Relaxed surfaces of Cs4Si4Se7Te3 (Cc)

Miller indices refer to the conventional cell with roughly a = 16.7 Å, b = 16.8 Å, c = 10.0 Å, beta = 108.0°. A slab's termination, or an adsorbate's site, needn't be the most stable one. Unless it was free, the lattice is the bulk crystal's, which may come from another functional.

A (100) slab (16 Cs, 28 Se, 16 Si and 12 Te atoms), relaxed in r2SCAN+rVV10 with the first 26 atoms held:
72
Lattice="9.9581 0 0 0 16.7185 0 0 0 30.8131" pbc="T T F"
Si 0.715 2.187 12.958
Si 5.694 14.532 12.958
Te 6.408 6.217 13.176
Te 1.429 10.501 13.176
Cs 5.339 2.334 13.618
Cs 2.731 6.938 13.605
Cs 7.711 9.781 13.605
Cs 0.36 14.385 13.618
Se 9.113 3.567 13.976
Se 4.134 13.151 13.976
Te 1.877 0.941 14.664
Te 6.856 15.777 14.664
Se 0.115 7.376 16.149
Se 5.094 9.342 16.149
Se 2.713 4.844 16.665
Se 7.692 11.875 16.665
Cs 6.564 6.171 17.006
Cs 1.585 10.548 17.006
Cs 9.006 1.353 17.147
Cs 4.027 15.365 17.147
Te 5.428 2.195 17.443
Te 0.449 14.523 17.443
Si 1.122 6.193 17.677
Si 6.101 10.526 17.677
Si 3.623 3.537 18.31
Si 8.602 13.182 18.31
Se 7.711 1.045 8.209
Se 2.732 15.674 8.209
Se 0.398 3.52 8.697
Se 5.377 13.199 8.697
Cs 4.16 2.104 8.922
Cs 9.139 14.615 8.922
Cs 6.722 6.953 9.304
Cs 1.743 9.765 9.304
Te 3.078 6.182 9.359
Te 8.057 10.537 9.359
Si 8.768 2.175 9.717
Si 3.789 14.543 9.717
Si 1.329 4.817 10.324
Si 6.308 11.902 10.324
Se 7.195 3.571 10.686
Se 2.216 13.147 10.686
Se 9.763 6.246 11.337
Se 4.784 10.472 11.337
Se 9.7 0.84 11.364
Se 4.721 15.878 11.364
Se 2.32 3.546 11.971
Se 7.3 13.173 11.971
Si 8.2 4.845 12.311
Si 3.221 11.874 12.311
Se 9.491 4.775 18.617
Se 4.512 11.944 18.617
Se 2.074 2.095 19.24
Se 7.053 14.624 19.24
Se 2.02 7.513 19.348
Se 6.999 9.206 19.348
Se 4.602 4.835 19.934
Se 9.581 11.884 19.934
Si 0.52 3.482 20.253
Si 5.499 13.237 20.253
Si 2.99 6.15 20.949
Si 7.969 10.569 20.949
Te 8.737 2.08 21.187
Te 3.758 14.638 21.187
Cs 5.041 1.516 21.394
Cs 0.062 15.203 21.394
Cs 7.733 6.111 21.684
Cs 2.754 10.608 21.684
Se 1.432 4.739 21.922
Se 6.411 11.98 21.922
Te 4.124 7.305 22.713
Te 9.103 9.414 22.713

A (010) slab (16 Cs, 28 Se, 16 Si and 12 Te atoms), relaxed in r2SCAN+rVV10 with the first 24 atoms held:
72
Lattice="9.9581 0 0 -4.5607 15.9189 0 0 0 31.4428" pbc="T T F"
Cs 5.757 5.684 13.388
Te 5.846 1.859 13.526
Si 1.134 6.344 13.535
Cs 4.702 10.255 13.533
Se 2.499 0.021 13.608
Si -0.74 9.585 13.555
Te 4.546 14.085 13.579
Cs 0.869 13.656 14.3
Cs -0.534 2.155 14.368
Se -1.747 11.112 14.739
Te 2.295 4.638 14.78
Se 0.174 7.939 14.894
Se 5.153 7.939 16.549
Te 7.274 4.638 16.663
Se 3.232 11.112 16.704
Cs 4.445 2.155 17.075
Cs 5.849 13.656 17.143
Se 7.478 0.021 17.835
Te 0.867 1.859 17.917
Si 6.113 6.344 17.908
Si 4.239 9.585 17.888
Cs -0.277 10.255 17.91
Te -0.433 14.085 17.863
Cs 0.778 5.684 18.055
Te -0.018 12.729 8.132
Se 2.43 0.033 8.173
Se 0.478 3.146 8.365
Cs -2.667 10.14 8.824
Cs 2.959 5.713 8.875
Si 1.51 1.638 9.529
Te 6.81 6.176 9.467
Se 0.209 7.997 9.501
Te 3.585 9.776 9.523
Si -1.152 14.352 9.489
Cs 7.021 2.405 9.638
Cs 3.452 13.551 9.701
Se -0.055 0.666 10.942
Se 3.102 2.646 10.901
Si -1.353 6.984 10.869
Si 1.772 8.975 10.896
Se -2.686 13.304 10.908
Se 0.454 15.292 10.874
Se -0.424 5.32 12.149
Si 4.04 0.996 12.179
Se 2.735 7.33 12.194
Se -2.323 8.626 12.17
Se 0.846 10.612 12.203
Si -3.614 14.949 12.209
Se 7.714 7.33 19.249
Se 5.825 10.612 19.24
Si 1.365 14.949 19.234
Si 9.019 0.996 19.264
Se 4.555 5.32 19.293
Se 2.656 8.626 19.272
Se 4.924 0.666 20.5
Se 8.081 2.646 20.541
Si 6.751 8.975 20.546
Se 2.293 13.304 20.535
Si 3.626 6.984 20.574
Se 5.433 15.292 20.569
Cs -1.527 13.551 21.742
Cs 2.042 2.405 21.804
Si 6.489 1.638 21.914
Se 5.189 7.997 21.942
Te -1.394 9.776 21.92
Te 1.831 6.176 21.976
Si 3.827 14.352 21.953
Cs 7.938 5.713 22.568
Cs 2.312 10.14 22.619
Se 5.457 3.146 23.078
Se 7.409 0.033 23.269
Te 4.961 12.729 23.311

A (100) slab (16 Cs, 28 Se, 16 Si and 12 Te atoms), relaxed in r2SCAN+rVV10 with the first 34 atoms held:
72
Lattice="9.9581 0 0 0 16.7185 0 0 0 32.2989" pbc="T T F"
Se 2.08 2.113 12.807
Se 2.036 7.531 12.849
Se 7.015 9.187 12.849
Se 7.059 14.605 12.807
Se 4.596 4.82 13.477
Se 9.575 11.898 13.477
Si 0.526 3.509 13.792
Si 5.505 13.21 13.792
Si 2.996 6.173 14.443
Si 7.975 10.546 14.443
Te 8.688 2.142 14.662
Te 3.709 14.577 14.662
Cs 5.012 1.421 15.091
Cs 7.619 6.025 15.104
Cs 2.64 10.693 15.104
Cs 0.033 15.297 15.091
Se 1.435 4.792 15.462
Se 6.414 11.927 15.462
Te 4.157 7.418 16.149
Te 9.136 9.301 16.149
Se 2.395 0.983 17.635
Se 7.374 15.736 17.635
Se 4.993 3.515 18.151
Se 0.014 13.203 18.151
Cs 8.844 2.189 18.492
Cs 3.865 14.53 18.492
Cs 1.328 7.006 18.632
Cs 6.307 9.713 18.632
Te 7.708 6.164 18.929
Te 2.729 10.555 18.929
Si 3.403 2.166 19.162
Si 8.382 14.552 19.162
Si 5.903 4.822 19.796
Si 0.924 11.896 19.796
Te 9.041 15.189 8.594
Se 0.046 7.299 9.688
Se 5.045 9.405 9.681
Cs 5.174 14.913 9.754
Se 2.694 4.83 10.195
Se 7.654 11.867 10.173
Cs 1.485 10.418 10.349
Cs 6.435 6.199 10.383
Cs 9.133 1.602 10.611
Te 5.363 2.11 10.892
Te 0.436 14.498 10.872
Si 1.108 6.183 11.208
Si 6.067 10.523 11.22
Si 3.631 3.52 11.819
Si 8.544 13.124 11.845
Se 4.505 11.959 12.142
Se 9.479 4.828 12.2
Se 1.815 3.566 20.129
Se 6.808 13.109 20.095
Se 9.338 10.457 20.744
Se 4.306 0.84 20.841
Se 4.353 6.243 20.757
Se 9.254 15.881 20.786
Se 6.909 3.522 21.417
Se 1.875 13.22 21.428
Si 2.807 4.846 21.77
Si 7.806 11.862 21.773
Si 5.312 2.198 22.428
Si 0.357 14.684 22.542
Te 1.07 6.212 22.745
Te 6.055 10.446 22.69
Cs 2.381 9.831 22.788
Cs 7.361 6.865 22.854
Cs 5.086 14.425 23.03
Cs 0.24 1.832 23.069
Se 3.741 3.576 23.425
Se 8.686 13.164 23.403
Te 6.431 1.005 24.185

A (110) slab (8 Cs, 14 Se, 8 Si and 6 Te atoms), relaxed in r2SCAN+rVV10 with the first 12 atoms held:
36
Lattice="9.9581 0 0 2.6987 11.5425 0 0 0 27.592" pbc="T T F"
Se 7.295 3.608 11.816
Se 7.792 9.505 12.181
Se 4.134 2.22 13.234
Se 4.735 6.005 13.231
Si 5.694 3.922 13.448
Cs 4.284 9.787 13.633
Cs 10.318 3.36 13.825
Si 8.8 9.309 14.103
Se 10.391 10.983 14.301
Se 9.714 7.204 14.373
Te 6.856 3.647 15.543
Se 7.223 9.675 15.756
Te 8.187 3.424 8.202
Cs 5.743 9.537 9.231
Se 4.762 2.115 9.453
Se 5.435 5.871 9.471
Si 6.368 3.77 9.697
Cs 9.25 6.502 10.627
Cs 7.7 0.163 10.678
Se 2.236 4.497 10.813
Se 2.834 8.072 10.803
Te 1.41 0.852 10.927
Si 3.222 2.446 11.125
Si 3.82 6.134 11.105
Si 11.311 10.787 16.403
Si 10.677 7.12 16.475
Te 0.461 0.835 16.576
Se 2.331 8.734 16.702
Te 1.859 5.006 16.875
Cs 4.045 1.525 17.003
Cs 5.348 6.828 17.07
Si 8.174 9.5 17.872
Se 9.089 7.39 18.125
Se 9.79 11.144 18.085
Cs 8.854 3.513 18.659
Te 6.4 9.868 19.42

A (130) slab (16 Cs, 28 Se, 16 Si and 12 Te atoms), relaxed in r2SCAN+rVV10 with the first 36 atoms held:
72
Lattice="9.9581 0 0 -1.862 25.2992 0 0 0 30.1786" pbc="T T F"
Cs 2.003 4.205 12.69
Se -1.429 21.437 12.701
Si 6.52 3.58 12.933
Si -1.147 16.985 12.852
Se 4.97 24.397 13.018
Cs 3.477 16.41 13.209
Cs 7.144 12.756 13.45
Se 5.361 19.609 13.4
Se 5.512 5.413 13.545
Se 0.454 18.344 13.809
Si 8.393 0.515 13.984
Cs 1.196 25.142 14.064
Te 3.566 12.754 14.342
Se 7.251 16.48 14.492
Si -0.52 20.317 14.479
Se 7.433 2.469 14.74
Se 0.218 10.993 14.872
Cs 3.15 8.609 14.974
Si 6.342 18.479 15.152
Se 0.533 6.062 15.4
Te 6.826 9.251 15.512
Te 1.285 21.578 15.458
Te 7.693 24.615 15.724
Si 1.761 12.379 15.895
Se 7.896 19.871 16.143
Cs 4.864 22.136 16.155
Se 2.454 3.016 16.303
Si 8.623 10.524 16.515
Se 0.851 14.364 16.585
Te 4.546 18.11 16.729
Cs 6.982 5.652 16.822
Si 1.541 5.012 17.022
Se 7.641 12.499 17.179
Te 2.714 25.237 17.5
Se 2.734 11.254 17.649
Cs 0.869 17.944 17.551
Cs 4.432 2.378 8.37
Te 0.762 2.678 8.963
Se 7.457 0.766 9.619
Cs -1.655 23.647 9.868
Se 5.894 21.032 10.13
Te 2.254 24.316 10.159
Si 9.037 2.152 10.601
Se 7.853 18.043 11.046
Si 5.905 0.229 11.26
Se 8.061 4.118 11.284
Si 6.936 20.024 11.749
Cs 2.463 20.835 11.688
Se 4.927 2.219 11.936
Te -0.037 14.981 12.112
Se 0.034 1.037 12.366
Cs 8.535 7.33 12.919
Se 3.18 6.414 17.856
Cs 4.756 14.529 17.903
Si 3.481 1.996 18.128
Si -0.744 13.871 18.208
Se -0.431 9.381 18.274
Se -0.003 4.598 18.669
Se 8.199 15.696 18.772
Cs 8.132 1.274 18.854
Se 5.12 3.362 18.973
Si 1.119 10.818 19.27
Cs 5.763 10.21 19.517
Se 1.923 1.504 19.732
Si 4.162 5.336 19.667
Se 0.163 12.775 19.997
Te 6.001 6.691 20.44
Si 1.061 3.501 20.457
Te 2.233 9.72 21.072
Se 2.663 4.908 21.337
Cs -0.385 6.941 21.558
Te 9.293 3.128 22.066
